Relaxed structures from a DFT study of an O vacancy near the interface of Hf0.5Zr0.5O2/SiO2 on Si(001)

They can include metastable forms and reference structures, such as a clean host or a free molecule. Learned potentials proposed many of the starting structures, and made any amorphous part.

A periodic cell (H4Hf17O129Si122Zr16, charge +2), relaxed in r2SCAN:
288
Lattice="10.8885 0 0 0 10.8885 0 1.0861 -0.355 38.0228" pbc="T T T"
O 2.847 2.651 0.048
O 8.189 8.141 0.149
Si 4.028 3.77 0.286
O 2.257 6.239 0.325
Si 1.558 1.707 0.403
Si 3.839 9.259 0.356
Si 9.296 9.344 0.352
Si 7.121 6.953 0.531
Si 7.447 1.817 0.571
Si 9.119 3.586 0.566
Si 0.19 8.332 1.502
Si 2.768 0.037 1.607
Si 2.96 5.403 1.578
Si 5.642 2.769 1.676
Si 5.478 8.175 1.672
Si 8.347 0.068 1.767
Si 10.933 2.762 1.806
Si 8.288 5.398 1.796
Si 9.782 6.831 2.934
Si 4.216 1.374 2.964
Si 1.491 4.174 3.012
Si 1.447 9.609 3.038
Si 6.892 9.561 3.012
Si 4.197 6.792 3.055
Si 9.717 1.33 3.189
Si 6.879 4.133 3.154
Si 2.867 2.761 4.336
Si 8.34 8.182 4.303
Si 5.552 0.033 4.388
Si 8.289 2.738 4.44
Si 0.167 5.512 4.405
Si 2.825 8.204 4.362
Si 0.177 0.006 4.52
Si 5.546 5.492 4.483
Si 1.548 1.421 5.785
Si 6.922 1.377 5.767
Si 4.187 4.096 5.775
Si 9.677 4.129 5.757
Si 1.505 6.859 5.769
Si 6.985 6.858 5.753
Si 9.651 9.516 5.769
Si 4.206 9.55 5.752
Si 2.887 0.043 7.145
Si 8.3 0.018 7.104
Si 5.577 2.75 7.118
Si 11.047 2.774 7.125
Si 2.856 5.491 7.118
Si 8.323 5.481 7.133
Si 5.607 8.214 7.114
Si 11.024 8.18 7.138
Si 4.259 1.399 8.511
Si 9.665 1.388 8.458
Si 1.511 4.147 8.489
Si 6.944 4.105 8.477
Si 4.246 6.828 8.473
Si 9.679 6.833 8.519
Si 1.505 9.551 8.48
Si 6.968 9.569 8.493
Si 11.004 0.007 9.816
Si 8.299 2.735 9.836
Si 2.906 2.81 9.827
Si 5.601 5.47 9.848
Si 2.901 8.205 9.835
Si 5.642 0.05 9.862
Si 11.045 5.478 9.874
Si 8.315 8.205 9.869
Si 1.516 1.403 11.062
Si 9.639 4.11 11.186
Si 6.943 6.84 11.215
Si 1.539 6.852 11.209
Si 4.305 9.554 11.19
Si 6.984 1.385 11.277
Si 4.273 4.13 11.263
Si 9.658 9.566 11.259
Si 2.923 0.11 12.392
Si 11.022 2.683 12.426
Si 5.639 2.758 12.649
Si 2.925 5.543 12.596
Si 8.301 5.492 12.569
Si 5.64 8.204 12.63
Si 11.069 8.21 12.573
Si 8.29 -0.006 12.694
Si 1.495 4.067 13.704
Si 1.632 9.636 13.749
Si 4.244 1.333 13.917
Si 9.754 1.353 13.929
Si 9.699 6.847 13.928
Si 6.983 4.146 14.023
Si 4.222 6.933 14.052
Si 6.968 9.51 14.155
Si 2.601 2.546 15.056
Si 10.91 5.216 15.064
Si 0.534 0.221 15.172
Si 8.706 3.007 15.184
Si 3.25 8.793 15.211
Si 5.058 10.426 15.234
Si 5.832 5.787 15.317
Si 8.214 7.878 15.466
O 1.54 1.432 15.625
O 9.817 4.123 15.692
O 7.033 6.797 15.775
H 0.814 5.847 16.145
O 3.067 3.363 16.39
O 8.157 2.24 16.524
H 5.323 -0.024 16.637
O 11.184 10.287 16.582
O 5.131 5.413 16.746
O 2.467 8.666 16.685
O 8.883 8.123 16.969
Si 1.272 9.386 17.53
Si 2.6 3.412 17.933
Si 7.876 2.746 18.026
O 6.48 3.564 17.993
O 10.024 5.947 18.002
O 1.075 4.005 18.059
Si 5.314 4.67 18.151
Si 9.778 7.539 18.194
O 11.211 8.283 18.242
O 2.68 1.925 18.547
O 9.239 3.502 18.531
Si 10.516 4.526 18.618
O 3.824 4.231 18.653
O 1.971 10.273 18.7
O 7.525 1.507 18.982
O 5.928 5.609 19.337
Si 2.081 0.785 19.493
O 9.026 7.765 19.66
O 0.586 1.299 19.902
O 6.701 10.103 20.014
O 10.773 4.778 20.202
Si 7.574 0.574 20.274
O 9.158 0.255 20.521
Si 6.408 5.218 20.829
O 2.959 0.624 20.851
Si 10.435 1.044 21.079
O 7.87 4.602 21.121
Si 9.247 8.022 21.244
Hf 6.047 8.81 21.314
O 5.35 4.159 21.5
O 6.387 6.681 21.563
O 10.425 8.981 21.618
O 7.103 1.265 21.658
Zr 9.785 4.499 21.806
O 3.331 5.772 21.76
O 10.084 2.429 21.932
O 4.207 8.255 22.024
O 9.401 6.626 22.128
O 7.896 8.592 22.069
O 2.895 3.174 22.212
O 1.606 7.686 22.242
Si 3.962 4.371 22.259
O 11.125 0.315 22.367
Si 3.075 7.187 22.472
O 5.484 10.273 22.608
Hf 3.173 1.064 22.742
O 11.362 4.819 23.189
Zr 0.747 9.253 23.163
O 2.648 10.008 23.327
Zr 7.63 6.633 23.365
Hf 6.637 0.876 23.531
O 4.926 1.927 23.595
O 1.669 1.838 23.8
O 3.919 4.57 23.934
O 6.511 5.009 23.919
Hf 10.503 1.578 23.963
O 8.918 4.886 23.996
O 8.476 1.977 24.052
Hf 1.906 3.847 24.217
O 3.389 7.188 24.151
O 5.931 7.601 24.155
Zr 4.505 9.205 24.171
O 10.706 -0.218 24.81
Zr 10.503 6.048 24.766
O 8.788 7.47 24.839
O 11.54 7.866 24.764
O 6.327 10.166 24.919
Zr 7.597 3.626 25.088
Hf 5.086 5.932 25.08
O 3.786 0.323 25.17
O 11.05 3.093 25.316
O 1.451 5.491 25.531
O 6.63 1.696 25.57
Zr 4.583 2.229 25.734
O 2.754 3.047 25.989
O 5.654 4.033 26.06
Hf 2.201 7.332 26.104
O 3.767 8.767 26.121
O 6.77 6.3 26.413
O 3.82 6.049 26.647
O 8.733 9.76 26.592
O 9.859 6.024 26.681
Zr 6.951 -0.2 26.757
Hf 8.396 7.584 26.822
Hf 10.63 10.477 26.841
O 1.536 0.815 26.966
O 8.067 3.755 27.008
O 1.333 9.14 26.985
Zr 3.112 10.498 26.977
O 10.011 1.49 27.149
Hf 0.997 2.759 27.196
O 4.775 0.956 27.433
O 6.629 8.829 27.608
Zr 6.558 4.938 27.966
O 7.352 1.157 28.248
O 1.908 6.881 28.176
O 10.023 7.918 28.179
O 10.463 3.936 28.282
O 2.285 3.815 28.448
Hf 8.955 2.52 28.485
O 4.935 3.74 28.615
Zr 3.415 5.521 28.634
O 8.095 6.171 28.64
Hf 10.019 5.865 28.835
O 5.287 6.458 28.968
O 2.791 9.749 29.007
O 10.676 10.347 28.987
Zr 0.863 8.538 29.102
Zr 5.675 1.929 29.242
Hf 5.962 8.349 29.406
O 0.971 1.87 29.515
O 7.35 3.455 29.498
O 5.49 10.435 29.743
O 3.79 1.511 29.967
Hf 2.41 2.976 30.296
O 11.088 6.942 30.321
O 9.304 1.851 30.392
O 7.527 8.163 30.495
O 2.884 5.17 30.57
Hf 3.679 10.43 30.567
Zr 10.925 0.481 30.718
O 9.609 4.631 30.809
O 4.448 8.402 30.858
O 0.928 9.309 31.083
O 5.882 2.499 31.331
Zr 7.958 3.206 31.511
O 2.082 0.749 31.71
O 1.111 3.572 31.801
Si 10.63 4.4 32.027
Si 7.79 8.379 32.069
O 3.554 3.364 32.187
O 7.066 4.922 32.172
Hf 11.224 7.736 32.219
O 9.902 0.054 32.45
O 2.47 7.222 32.449
O 7.463 9.911 32.421
O 9.264 7.908 32.479
Si 4.894 2.582 32.618
O 7.798 1.655 32.727
Zr 2.565 5.138 32.661
O 11.29 5.713 32.694
Hf 4.245 7.965 32.701
O 6.525 7.533 32.812
O 3.379 9.773 32.875
O 4.352 1.092 32.999
Si 8.407 0.205 33.053
Si 2.86 0.425 33.115
O 9.757 3.524 33.117
Si 6.36 5.878 33.219
O 4.702 5.965 33.151
O 5.466 3.331 33.946
O 1.974 0.718 34.394
O 11.617 7.861 34.525
O 2.258 5.516 34.643
O 8.214 0.006 34.662
O 7.051 5.764 34.664
Si 9.947 3.374 34.792
O 11.499 2.855 35.087
O 8.762 2.44 35.312
O 3.446 2.589 35.342
O 9.535 4.862 35.277
O 9.036 7.415 35.328
Si 1.945 1.928 35.506
Si 5.094 2.786 35.468
Si 1.696 6.735 35.49
O 6.147 1.529 35.576
Si 8.359 5.944 35.605
Si 7.758 1.197 35.662
Si 10.493 7.871 35.837
O 2.843 7.514 36.328
O 11.311 6.591 36.506
O 5.436 3.782 36.698
O 10.661 9.215 36.717
O 1.841 1.243 36.956
O 7.82 5.884 37.113
H 5.446 9.381 37.06
O 8.085 0.767 37.162
H 10.654 3.642 37.239
Si 3.073 7.459 38.002

A periodic cell (H4Hf17O129Si122Zr16, charge +2), relaxed in r2SCAN:
288
Lattice="10.8885 0 0 0 10.8885 0 1.0861 -0.355 38.0228" pbc="T T T"
O 2.828 2.656 0.129
O 8.28 8.055 0.168
Si 3.993 3.791 0.329
Si 3.923 9.153 0.325
Si 9.399 9.232 0.321
Si 1.569 1.655 0.427
Si 7.174 6.905 0.515
Si 7.475 1.754 0.586
Si 9.153 3.519 0.63
Si 1.84 6.889 0.565
Si 0.146 8.102 1.642
Si 2.774 10.806 1.564
Si 5.633 2.711 1.674
Si 5.541 8.103 1.698
Si 8.414 10.858 1.749
Si 8.271 5.322 1.821
Si 3.003 5.36 1.819
Si 0.075 2.687 1.861
Si 4.221 1.27 2.952
Si 1.492 9.475 3.038
Si 6.943 9.497 3.032
Si 1.506 4.063 3.122
Si 9.712 6.72 3.062
Si 9.743 1.235 3.213
Si 6.886 4.038 3.18
Si 4.316 6.742 3.17
Si 5.577 -0.041 4.394
Si 2.89 2.636 4.386
Si 2.878 8.129 4.417
Si 8.323 8.109 4.388
Si 8.314 2.649 4.461
Si 0.172 5.422 4.479
Si 0.214 10.784 4.521
Si 5.617 5.401 4.566
Si 1.568 1.307 5.822
Si 6.94 1.3 5.789
Si 4.21 4.004 5.807
Si 9.691 4.03 5.809
Si 1.531 6.784 5.807
Si 7.013 6.778 5.843
Si 9.681 9.438 5.804
Si 4.246 9.486 5.793
Si 8.325 -0.055 7.129
Si 2.88 5.407 7.147
Si 2.918 -0.038 7.19
Si 5.605 2.672 7.151
Si 11.071 2.676 7.159
Si 8.361 5.399 7.193
Si 5.624 8.139 7.168
Si 11.052 8.107 7.175
Si 4.285 1.33 8.545
Si 9.683 1.309 8.494
Si 6.965 4.029 8.515
Si 1.532 4.066 8.516
Si 4.259 6.752 8.51
Si 1.531 9.474 8.517
Si 6.997 9.499 8.527
Si 9.715 6.76 8.562
Si 11.028 -0.065 9.847
Si 5.67 -0.016 9.891
Si 2.933 2.741 9.858
Si 8.322 2.663 9.869
Si 5.623 5.401 9.879
Si 11.076 5.403 9.908
Si 2.92 8.132 9.871
Si 8.344 8.137 9.9
Si 1.539 1.336 11.089
Si 9.659 4.043 11.213
Si 1.563 6.783 11.242
Si 6.964 6.776 11.239
Si 4.326 9.492 11.212
Si 7.007 1.321 11.308
Si 4.296 4.065 11.293
Si 9.684 9.5 11.29
Si 2.947 0.047 12.42
Si 11.045 2.62 12.447
Si 8.322 5.43 12.591
Si 2.953 5.484 12.623
Si 5.661 8.15 12.646
Si 11.096 8.147 12.601
Si 8.316 -0.067 12.719
Si 5.664 2.697 12.678
Si 1.516 4.009 13.719
Si 1.651 9.58 13.779
Si 4.267 1.277 13.942
Si 9.718 6.789 13.945
Si 9.775 1.298 13.952
Si 6.999 4.096 14.049
Si 4.239 6.891 14.067
Si 6.985 9.454 14.17
Si 2.623 2.496 15.073
Si 10.936 5.164 15.078
Si 0.555 0.173 15.196
Si 8.729 2.959 15.198
Si 3.272 8.747 15.243
Si 5.846 5.752 15.326
Si 5.083 10.373 15.26
Si 8.233 7.828 15.471
O 1.565 1.383 15.643
O 9.846 4.07 15.704
O 7.06 6.742 15.794
H 0.849 5.798 16.15
O 3.084 3.329 16.398
O 8.184 2.197 16.54
O 11.206 10.247 16.608
H 5.358 -0.079 16.661
O 5.1 5.416 16.741
O 2.496 8.636 16.721
O 8.91 8.103 16.959
Si 1.295 9.354 17.562
Si 2.618 3.381 17.941
O 6.515 3.606 17.935
Si 7.884 2.75 18.022
O 10.035 5.921 17.981
O 1.093 3.978 18.067
Si 5.318 4.671 18.141
Si 9.793 7.512 18.189
O 11.231 8.245 18.259
O 2.7 1.892 18.548
O 9.255 3.481 18.54
Si 10.532 4.509 18.617
O 3.842 4.2 18.657
O 1.979 10.248 18.735
O 7.468 1.541 18.985
O 5.923 5.617 19.322
Si 2.089 0.772 19.512
O 9.02 7.744 19.639
O 0.596 1.308 19.895
O 6.694 10.119 19.991
O 10.783 4.792 20.194
Si 7.564 0.59 20.259
O 9.154 0.288 20.466
Si 6.397 5.244 20.819
O 2.956 0.631 20.876
Si 10.422 1.069 21.056
O 7.862 4.636 21.111
Si 9.244 8.04 21.215
Hf 6.036 8.841 21.301
O 5.339 4.186 21.489
O 6.373 6.713 21.537
O 7.113 1.274 21.649
O 10.421 9.012 21.556
O 3.32 5.797 21.732
Zr 9.778 4.525 21.792
O 10.067 2.455 21.904
O 4.188 8.288 21.98
O 7.895 8.616 22.04
O 9.405 6.657 22.115
O 2.882 3.198 22.204
Si 3.947 4.396 22.243
O 1.59 7.715 22.198
O 11.086 0.339 22.355
Si 3.06 7.218 22.43
O 5.46 10.318 22.581
Hf 3.17 1.094 22.767
Zr 0.724 9.277 23.124
O 11.347 4.847 23.172
Zr 7.626 6.672 23.337
O 2.618 10.025 23.312
Hf 6.621 0.917 23.519
O 4.931 1.993 23.576
O 1.641 1.872 23.786
Hf 10.479 1.612 23.944
O 3.9 4.607 23.916
O 6.5 5.05 23.885
O 8.454 2.025 24.032
O 8.903 4.922 23.974
O 3.376 7.226 24.108
O 5.92 7.647 24.11
Zr 4.489 9.238 24.132
Hf 1.887 3.882 24.203
O 11.515 7.892 24.716
O 10.666 -0.183 24.787
Zr 10.48 6.078 24.755
O 8.768 7.51 24.817
O 6.298 10.213 24.892
Hf 5.078 5.978 25.039
O 3.758 0.395 25.099
Zr 7.579 3.671 25.065
O 11.025 3.139 25.301
O 1.434 5.532 25.509
O 6.617 1.74 25.563
Zr 4.57 2.291 25.72
O 2.732 3.089 25.981
O 5.637 4.085 26.029
Hf 2.184 7.386 26.047
O 3.746 8.823 26.072
O 6.748 6.346 26.383
O 3.806 6.098 26.592
O 8.691 9.81 26.571
Zr 6.916 -0.139 26.732
O 9.831 6.062 26.66
Hf 8.366 7.635 26.798
Hf 10.589 10.519 26.817
O 1.493 0.869 26.933
O 1.302 9.192 26.915
Zr 3.073 10.558 26.909
O 8.041 3.806 26.986
O 9.973 1.539 27.127
Hf 0.961 2.811 27.182
O 4.74 0.994 27.397
O 6.557 8.89 27.549
Zr 6.539 4.992 27.947
O 1.919 6.949 28.109
O 10 7.978 28.122
O 7.31 1.199 28.251
O 10.428 3.985 28.287
O 2.248 3.885 28.432
Hf 8.916 2.571 28.458
O 4.912 3.776 28.582
Zr 3.399 5.579 28.562
O 8.066 6.232 28.621
Hf 9.995 5.93 28.822
O 5.256 6.506 28.915
O 2.783 9.796 28.91
Zr 0.856 8.576 29.046
O 10.647 10.396 28.954
Zr 5.639 1.969 29.245
Hf 5.853 8.433 29.333
O 0.966 1.929 29.487
O 7.323 3.516 29.486
O 5.41 10.501 29.744
O 3.744 1.57 29.947
O 11.108 6.998 30.235
Hf 2.389 3.049 30.273
O 9.296 1.933 30.364
O 7.424 8.302 30.397
O 2.914 5.27 30.527
Hf 3.574 10.479 30.522
Zr 10.909 0.541 30.668
O 9.573 4.737 30.847
O 4.34 8.431 30.794
O 1.008 9.4 30.998
O 5.869 2.54 31.337
Zr 7.949 3.284 31.485
O 2.051 0.85 31.709
O 1.099 3.743 31.753
Si 7.752 8.464 31.963
O 3.556 3.462 32.148
Si 10.614 4.554 32.055
O 7.012 4.972 32.15
Hf 11.19 7.923 32.227
O 9.2 7.905 32.279
O 9.886 0.093 32.373
O 7.453 9.986 32.393
Zr 2.558 5.257 32.548
O 2.465 7.31 32.545
Si 4.876 2.669 32.622
O 7.835 1.742 32.718
O 11.289 5.866 32.73
O 6.508 7.617 32.74
Hf 4.255 8.055 32.658
O 3.399 9.868 32.817
Si 8.413 0.272 33.014
O 4.316 1.2 33.037
Si 2.844 0.501 33.099
O 9.8 3.631 33.156
Si 6.389 5.975 33.207
O 4.723 6.073 33.206
O 5.44 3.399 33.971
O 11.228 8.691 34.08
O 1.961 0.742 34.395
O 8.255 0.088 34.63
O 2.376 5.152 34.633
O 7.221 5.881 34.586
Si 9.993 3.435 34.814
O 11.528 2.883 35.155
O 8.78 2.535 35.331
O 9.214 7.49 35.329
O 3.47 2.552 35.41
O 9.701 4.939 35.36
Si 1.964 1.912 35.536
Si 5.101 2.823 35.487
Si 10.671 8.199 35.493
O 6.193 1.6 35.596
Si 8.501 6.055 35.583
Si 7.802 1.261 35.652
Si 1.841 5.823 35.918
O 11.699 6.978 35.955
O 5.389 3.815 36.743
O 10.772 9.24 36.737
O 1.851 1.214 36.981
O 8.149 0.78 37.135
O 7.875 5.927 37.059
H 5.609 9.324 37.088
H 10.699 3.581 37.305
O 2.451 5.49 37.32
O 3.916 7.628 37.842

A periodic cell (H4Hf17O129Si122Zr16, charge +1, net moment 1 μB), relaxed in r2SCAN:
288
Lattice="10.8885 0 0 0 10.8885 0 1.0861 -0.355 38.0228" pbc="T T T"
O 2.904 2.575 0.143
Si 1.854 6.862 0.12
Si 1.558 1.664 0.316
Si 4.043 3.735 0.28
O 8.252 8.007 0.271
Si 9.475 9.079 0.333
Si 3.969 9.187 0.28
Si 7.471 1.665 0.541
Si 7.124 6.867 0.523
Si 9.095 3.451 0.559
Si 2.741 10.788 1.514
Si 2.934 5.372 1.6
Si 0.246 7.952 1.573
Si 5.644 2.634 1.664
Si 5.516 8.092 1.704
Si 8.45 10.781 1.697
Si 0.054 2.669 1.783
Si 8.248 5.252 1.787
Si 4.201 1.221 2.91
Si 1.506 4.062 2.996
Si 9.732 6.648 2.989
Si 1.489 9.411 2.97
Si 6.958 9.463 2.995
Si 9.744 1.204 3.148
Si 4.239 6.684 3.063
Si 6.878 3.977 3.154
Si 2.873 2.624 4.313
Si 8.339 8.056 4.333
Si 8.316 2.6 4.435
Si 0.175 5.364 4.431
Si 2.866 8.085 4.375
Si 5.576 10.809 4.359
Si 5.568 5.362 4.489
Si 0.206 10.734 4.458
Si 1.557 1.274 5.749
Si 4.245 9.439 5.743
Si 6.932 1.259 5.756
Si 4.191 3.969 5.757
Si 9.695 3.984 5.767
Si 1.517 6.743 5.761
Si 6.993 6.73 5.765
Si 9.677 9.399 5.755
Si 5.592 2.64 7.115
Si 11.069 2.629 7.127
Si 2.868 5.371 7.116
Si 8.346 5.36 7.142
Si 5.624 8.096 7.127
Si 11.043 8.071 7.142
Si 2.911 10.818 7.137
Si 8.318 10.789 7.098
Si 4.273 1.295 8.506
Si 9.675 1.27 8.46
Si 1.523 4.027 8.484
Si 6.956 3.996 8.477
Si 4.254 6.717 8.472
Si 9.696 6.725 8.519
Si 1.527 9.445 8.473
Si 6.988 9.457 8.494
Si 8.315 2.631 9.844
Si 2.924 2.706 9.838
Si 2.916 8.104 9.841
Si 11.024 10.789 9.822
Si 5.66 -0.05 9.864
Si 5.617 5.368 9.855
Si 11.062 5.37 9.879
Si 8.335 8.1 9.88
Si 1.528 1.304 11.07
Si 9.649 4.014 11.191
Si 6.954 6.742 11.221
Si 1.554 6.755 11.21
Si 4.318 9.462 11.19
Si 6.997 1.29 11.282
Si 4.29 4.035 11.27
Si 9.678 9.468 11.263
Si 2.938 0.02 12.413
Si 11.037 2.593 12.44
Si 8.311 5.397 12.588
Si 2.946 5.46 12.605
Si 5.653 8.12 12.636
Si 11.09 8.117 12.584
Si 8.31 -0.097 12.7
Si 5.659 2.671 12.665
Si 1.51 3.989 13.705
Si 1.641 9.551 13.767
Si 4.257 1.258 13.931
Si 9.762 1.271 13.94
Si 9.712 6.764 13.931
Si 6.986 4.066 14.049
Si 4.228 6.87 14.059
Si 6.983 9.426 14.154
Si 2.617 2.486 15.078
Si 10.929 5.141 15.072
Si 0.546 0.15 15.191
Si 8.717 2.925 15.21
Si 3.263 8.735 15.246
Si 5.084 10.356 15.246
Si 5.835 5.731 15.337
Si 8.239 7.807 15.476
O 1.555 1.363 15.613
O 9.836 4.045 15.676
O 7.062 6.719 15.769
H 0.838 5.774 16.145
O 3.061 3.313 16.404
H 5.367 -0.097 16.643
O 8.19 2.171 16.556
O 11.206 10.236 16.602
O 2.501 8.65 16.724
O 5.092 5.423 16.752
O 8.913 8.086 16.955
Si 1.297 9.361 17.581
O 6.524 3.617 17.889
Si 7.884 2.75 18.039
Si 2.608 3.377 17.961
O 10.034 5.922 17.989
O 1.09 3.992 18.076
Si 5.328 4.671 18.158
Si 9.793 7.511 18.211
O 11.236 8.238 18.247
O 9.26 3.485 18.526
O 2.677 1.889 18.56
O 3.849 4.189 18.651
Si 10.53 4.517 18.654
O 1.97 10.262 18.744
O 7.441 1.564 19.012
O 5.938 5.606 19.331
Si 2.079 0.778 19.556
O 9.028 7.777 19.645
O 0.585 1.304 19.931
O 6.672 10.147 20.029
O 10.777 4.8 20.219
Si 7.546 0.615 20.3
O 9.141 0.321 20.477
Si 6.415 5.276 20.847
O 2.956 0.645 20.904
Si 10.404 1.092 21.1
O 7.875 4.646 21.108
Si 9.256 8.078 21.233
Hf 6.032 8.883 21.376
O 5.347 4.23 21.515
O 6.403 6.756 21.532
O 10.454 9.029 21.552
O 7.108 1.306 21.683
Zr 9.779 4.551 21.849
O 3.328 5.834 21.761
O 10.069 2.49 21.923
O 4.176 8.324 21.97
O 9.399 6.687 22.114
O 7.919 8.67 22.061
O 2.908 3.224 22.225
Si 3.957 4.435 22.28
O 1.588 7.733 22.25
O 11.042 0.355 22.402
Si 3.067 7.256 22.466
O 5.429 10.379 22.626
Hf 3.197 1.122 22.809
O 11.359 4.876 23.195
Zr 0.725 9.306 23.169
O 2.613 10.056 23.339
Zr 7.644 6.734 23.381
Hf 6.628 0.957 23.572
O 4.942 2.041 23.616
O 1.65 1.893 23.791
O 3.904 4.654 23.944
O 6.513 5.116 23.893
Hf 10.489 1.634 24.009
O 8.918 4.97 23.988
O 8.467 2.061 24.052
O 3.398 7.278 24.139
O 5.928 7.715 24.097
Hf 1.894 3.908 24.243
Zr 4.482 9.297 24.197
O 10.689 -0.159 24.833
Zr 10.503 6.124 24.792
O 8.793 7.563 24.84
O 11.536 7.939 24.769
O 6.322 10.255 24.925
O 3.777 0.419 25.129
Zr 7.581 3.718 25.086
Hf 5.084 6.031 25.067
O 11.051 3.164 25.332
O 1.457 5.571 25.53
O 6.633 1.786 25.589
Zr 4.583 2.33 25.767
O 2.747 3.117 26.001
O 5.651 4.133 26.02
Hf 2.208 7.412 26.12
O 3.768 8.86 26.125
O 6.761 6.41 26.384
O 3.828 6.136 26.626
O 8.708 9.848 26.608
O 9.86 6.121 26.679
Zr 6.935 -0.096 26.781
Hf 8.393 7.683 26.844
O 1.519 0.894 26.95
Hf 10.612 10.546 26.881
O 8.058 3.866 26.987
O 1.341 9.227 26.983
Zr 3.089 10.588 26.99
O 9.991 1.569 27.156
Hf 0.992 2.837 27.252
O 4.76 1.036 27.42
O 6.565 8.946 27.593
Zr 6.558 5.058 27.961
O 1.948 6.988 28.168
O 10.03 8.03 28.158
O 7.337 1.263 28.258
O 10.451 4.04 28.276
Hf 8.944 2.627 28.489
O 2.282 3.911 28.454
O 4.946 3.839 28.558
O 8.094 6.288 28.611
Zr 3.421 5.601 28.65
Hf 10.023 5.972 28.864
O 5.273 6.576 28.956
O 2.804 9.897 29.01
O 10.675 10.443 28.988
Zr 0.878 8.625 29.125
Zr 5.663 2.037 29.264
Hf 5.852 8.504 29.387
O 0.966 1.989 29.471
O 7.348 3.587 29.482
O 5.454 -0.274 29.765
O 3.766 1.671 29.962
Hf 2.377 3.11 30.343
O 11.123 7.029 30.274
O 9.31 1.995 30.382
O 7.447 8.283 30.394
Hf 3.638 -0.283 30.619
O 2.93 5.23 30.56
Zr 10.94 0.594 30.712
O 9.599 4.811 30.785
O 4.393 8.589 30.885
O 0.944 9.44 31.063
O 5.866 2.659 31.314
Zr 7.942 3.347 31.511
O 2.044 0.915 31.711
O 1.061 3.736 31.804
Si 10.592 4.585 32.033
Si 7.744 8.498 31.965
O 3.539 3.49 32.248
O 7.053 5.074 32.161
Hf 11.186 7.92 32.291
O 9.192 7.97 32.341
O 7.446 10.044 32.287
O 9.89 0.141 32.388
O 2.448 7.322 32.405
Si 4.887 2.69 32.618
O 7.794 1.752 32.678
Zr 2.549 5.282 32.725
Hf 4.164 8.124 32.725
O 11.264 5.859 32.771
O 6.487 7.705 32.752
O 4.345 1.172 32.877
O 3.273 9.926 32.942
Si 8.393 0.294 32.973
O 9.632 3.694 33.047
O 4.703 6.131 33.127
Si 2.799 0.621 33.172
Si 6.354 6.064 33.184
O 5.572 3.358 33.94
O 11.39 8.336 34.221
O 1.976 1.096 34.409
O 8.208 0.022 34.575
O 7.05 5.997 34.635
Si 9.822 3.422 34.713
O 2.598 5.451 34.689
O 11.307 2.87 34.931
O 8.641 2.485 35.252
O 3.601 2.569 35.344
O 9.42 4.866 35.299
Si 5.176 2.791 35.448
O 9.208 7.42 35.409
Si 7.763 1.177 35.609
O 6.159 1.487 35.595
Si 1.936 2.368 35.642
Si 8.365 6.052 35.588
Si 10.798 7.778 35.604
O 11.536 6.406 36.115
Si 1.98 5.439 36.205
O 1.881 3.866 36.578
O 5.523 3.75 36.736
O 10.967 8.917 36.781
O 1.857 1.287 36.913
O 8.152 0.703 37.096
O 7.761 5.937 37.089
H 5.751 9.434 37.134
H 10.509 3.49 37.205
O 4.014 7.696 37.696
